Relaxed structures from a DFT study of an adlayer of SiH on Ru(0001)

They can include metastable forms and reference structures, such as a clean host or a free molecule. Learned potentials proposed many of the starting structures, and made any amorphous part.

A slab (H17Ru64Si17), relaxed in rev-vdW-DF2 with the first 32 atoms held:
98
Lattice="10.8425 0 0 -5.4212 9.3898 0 0 0 22.5" pbc="T T F"
Ru 0 1.565 6
Ru 2.711 1.565 6
Ru 5.421 1.565 6
Ru 8.132 1.565 6
Ru -1.355 3.912 6
Ru 1.355 3.912 6
Ru 4.066 3.912 6
Ru 6.777 3.912 6
Ru -2.711 6.26 6
Ru 0 6.26 6
Ru 2.711 6.26 6
Ru 5.421 6.26 6
Ru -4.066 8.607 6
Ru -1.355 8.607 6
Ru 1.355 8.607 6
Ru 4.066 8.607 6
Ru 1.355 0.783 8.138
Ru 4.066 0.783 8.138
Ru 6.777 0.783 8.138
Ru 9.487 0.783 8.138
Ru 0 3.13 8.138
Ru 2.711 3.13 8.138
Ru 5.421 3.13 8.138
Ru 8.132 3.13 8.138
Ru -1.355 5.477 8.138
Ru 1.355 5.477 8.138
Ru 4.066 5.477 8.138
Ru 6.777 5.477 8.138
Ru -2.711 7.825 8.138
Ru 0 7.825 8.138
Ru 2.711 7.825 8.138
Ru 5.421 7.825 8.138
Ru -0.012 1.575 10.219
Ru 2.705 1.564 10.234
Ru 5.423 1.563 10.226
Ru 8.139 1.588 10.246
Ru 1.364 3.914 10.236
Ru 4.076 3.902 10.248
Ru -0.009 6.277 10.234
Ru 2.732 6.257 10.206
Ru 1.348 8.6 10.237
Ru 4.094 8.601 10.24
Ru -1.372 3.905 10.257
Ru 6.808 3.91 10.277
Ru -2.72 6.26 10.254
Ru 5.446 6.269 10.267
Ru -4.07 8.576 10.256
Ru -1.346 8.597 10.264
Ru 1.337 0.794 12.317
Ru 6.763 0.799 12.318
Ru 9.489 0.796 12.306
Ru 1.368 5.487 12.289
Ru 2.72 7.807 12.284
Ru 5.412 3.123 12.368
Ru -1.339 5.5 12.389
Ru 4.074 0.802 12.457
Ru 2.691 3.132 12.488
Ru -0.009 3.151 12.517
Ru 4.044 5.484 12.486
Ru 6.816 5.454 12.547
Ru -2.71 7.813 12.548
Ru 0.107 7.821 12.607
Ru 5.355 7.921 12.681
Ru 8.088 3.049 12.755
Si 2.62 0.072 14.164
Si 5.439 0.097 14.233
Si 1.341 2.264 14.211
Si 5.426 4.615 14.211
Si -0.045 4.784 14.239
Si -1.249 2.205 14.316
Si 4.103 2.452 14.255
Si 2.696 4.684 14.275
Si -1.353 6.989 14.307
Si 3.916 7.013 14.293
Si 6.779 7.026 14.289
Si -2.656 4.67 14.484
Si 1.579 7.557 14.495
Si 4.841 9.297 14.55
Si 7.151 1.795 14.565
H 3.713 3.975 15.294
H -1.21 4.291 15.325
H -2.472 6.091 15.276
H 0.381 0.055 15.705
H 2.666 0.053 15.662
H 5.125 0.107 15.702
H 4.007 1.999 15.684
H 1.396 2.352 15.712
H 6.367 2.427 15.682
H 5.53 4.81 15.688
H 4.22 6.74 15.746
H -1.088 7.476 15.71
Si 2.713 9.308 15.675
H -1.104 2.351 15.809
H 7.529 4.227 15.777
H 6.628 7.144 15.774
Si 1.328 5.673 15.853
H 2.711 9.28 17.186
H 1.346 5.558 17.357
